Relaxed structures: CsMgAgS2

In CsMgAgS2, a fraction x of the Mg atoms was replaced by Zn. Every composition used one cell of 10 atoms with 2 of these sites, and the atoms and the lattice relaxed.

CsMgAgS2 (Cmme), relaxed in PBEsol (GPAW):
{"group": "Cmme", "cell": {"a": 6.193, "b": 14.076, "c": 6.071}, "sites": [["Ag", "4c", 0, 0, 0], ["Cs", "4g", 0, 0.25, 0.7693], ["Mg", "4b", 0.25, 0, 0.5], ["S", "8m", 0, 0.1058, 0.2988]]}

CsMgAgS2 (Cmme), relaxed in optB88-vdW (VASP):
{"group": "Cmme", "cell": {"a": 6.221, "b": 14.09, "c": 6.196}, "sites": [["Ag", "4c", 0, 0, 0], ["Cs", "4g", 0, 0.25, 0.7734], ["Mg", "4b", 0.25, 0, 0.5], ["S", "8m", 0, 0.1053, 0.3019]]}

CsMgAgS2 (Cmme), relaxed in r2SCAN-L (VASP):
{"group": "Cmme", "cell": {"a": 6.185, "b": 14.17, "c": 6.241}, "sites": [["Ag", "4c", 0, 0, 0], ["Cs", "4g", 0, 0.25, 0.2322], ["Mg", "4b", 0.25, 0, 0.5], ["S", "8m", 0, 0.1029, 0.6972]]}

CsMgAgS2 (Cmme), relaxed in WC (SIESTA):
{"group": "Cmme", "cell": {"a": 6.18, "b": 14.05, "c": 6.08}, "sites": [["Ag", "4c", 0, 0, 0], ["Cs", "4g", 0, 0.25, 0.7701], ["Mg", "4b", 0.25, 0, 0.5], ["S", "8m", 0, 0.1084, 0.299]]}

Cs2MgZnAg2S4 (C222), relaxed in PBEsol (GPAW):
{"group": "C222", "cell": {"a": 6.027, "b": 13.807, "c": 6.22}, "sites": [["Ag", "4e", 0.2478, 0.5, 0], ["Cs", "4k", 0.25, 0.25, 0.7624], ["Mg", "2c", 0, 0.5, 0.5], ["S", "8l", 0.2388, 0.1031, 0.3005], ["Zn", "2d", 0, 0, 0.5]]}

Cs2MgZnAg2S4 (C222), relaxed in r2SCAN (VASP):
{"group": "C222", "cell": {"a": 6.075, "b": 14.045, "c": 6.327}, "sites": [["Ag", "4e", 0.2486, 0.5, 0], ["Cs", "4k", 0.25, 0.25, 0.7629], ["Mg", "2c", 0, 0.5, 0.5], ["S", "8l", 0.2407, 0.1002, 0.302], ["Zn", "2d", 0, 0, 0.5]]}

Cs2MgZnAg2S4 (C222), relaxed in optB88-vdW (VASP):
{"group": "C222", "cell": {"a": 6.09, "b": 13.861, "c": 6.314}, "sites": [["Ag", "4e", 0.248, 0.5, 0], ["Cs", "4k", 0.25, 0.25, 0.7678], ["Mg", "2c", 0, 0.5, 0.5], ["S", "8l", 0.2424, 0.1037, 0.3023], ["Zn", "2d", 0, 0, 0.5]]}

Cs2MgZnAg2S4 (C222), relaxed in r2SCAN-L (VASP):
{"group": "C222", "cell": {"a": 6.065, "b": 13.973, "c": 6.339}, "sites": [["Ag", "4e", 0.2487, 0.5, 0], ["Cs", "4k", 0.25, 0.25, 0.7622], ["Mg", "2c", 0, 0.5, 0.5], ["S", "8l", 0.2421, 0.1012, 0.3038], ["Zn", "2d", 0, 0, 0.5]]}

Cs2MgZnAg2S4 (C222), relaxed in WC (SIESTA):
{"group": "C222", "cell": {"a": 6.01, "b": 13.802, "c": 6.189}, "sites": [["Ag", "4e", 0.2488, 0.5, 0], ["Cs", "4k", 0.25, 0.25, 0.765], ["Mg", "2c", 0, 0.5, 0.5], ["S", "8l", 0.2393, 0.1065, 0.3009], ["Zn", "2d", 0, 0, 0.5]]}

CsZnAgS2 (Cmme), relaxed in PBEsol (GPAW):
{"group": "Cmme", "cell": {"a": 5.94, "b": 13.487, "c": 6.365}, "sites": [["Ag", "4c", 0, 0, 0], ["Cs", "4g", 0, 0.25, 0.2465], ["S", "8m", 0, 0.0998, 0.697], ["Zn", "4b", 0.25, 0, 0.5]]}

CsZnAgS2 (Cmme), relaxed in r2SCAN (VASP):
{"group": "Cmme", "cell": {"a": 6.01, "b": 13.763, "c": 6.423}, "sites": [["Ag", "4c", 0, 0, 0], ["Cs", "4g", 0, 0.25, 0.2434], ["S", "8m", 0, 0.0978, 0.6956], ["Zn", "4b", 0.25, 0, 0.5]]}

CsZnAgS2 (Cmme), relaxed in r2SCAN-L (VASP):
{"group": "Cmme", "cell": {"a": 6.019, "b": 13.736, "c": 6.439}, "sites": [["Ag", "4c", 0, 0, 0], ["Cs", "4g", 0, 0.25, 0.2449], ["S", "8m", 0, 0.0988, 0.6943], ["Zn", "4b", 0.25, 0, 0.5]]}
